Relaxed crystal structures

LuY(PO4)2 (I-4m2), relaxed in r2SCAN:
{"group": "I-4m2", "cell": {"a": 6.851, "c": 5.989}, "sites": [["Y", "2a", 0, 0, 0], ["Lu", "2c", 0, 0.5, 0.25], ["P", "2b", 0, 0, 0.5], ["P", "2d", 0, 0.5, 0.75], ["O", "8i", 0.1767, 0, 0.6594], ["O", "8i", 0.3255, 0, 0.0881]]}

YAgHg2F8 (I422), relaxed in r2SCAN:
{"group": "I422", "cell": {"a": 5.611, "c": 10.94}, "sites": [["Ag", "2a", 0, 0, 0], ["Y", "2b", 0, 0, 0.5], ["Hg", "4d", 0, 0.5, 0.25], ["F", "16k", 0.2115, 0.2537, 0.6224]]}

YAgHg2F8 (I-4m2), relaxed in r2SCAN:
{"group": "I-4m2", "cell": {"a": 5.529, "c": 11.137}, "sites": [["Ag", "2a", 0, 0, 0], ["Y", "2c", 0, 0.5, 0.25], ["Hg", "2b", 0, 0, 0.5], ["Hg", "2d", 0, 0.5, 0.75], ["F", "16j", 0.2336, 0.2518, 0.3669]]}

YAgHg2F8 (I4/mmm), relaxed in r2SCAN:
{"group": "I4/mmm", "cell": {"a": 5.582, "c": 10.933}, "sites": [["Ag", "2a", 0, 0, 0], ["Y", "2b", 0, 0, 0.5], ["Hg", "4d", 0, 0.5, 0.25], ["F", "16m", 0.2334, 0.2334, 0.624]]}
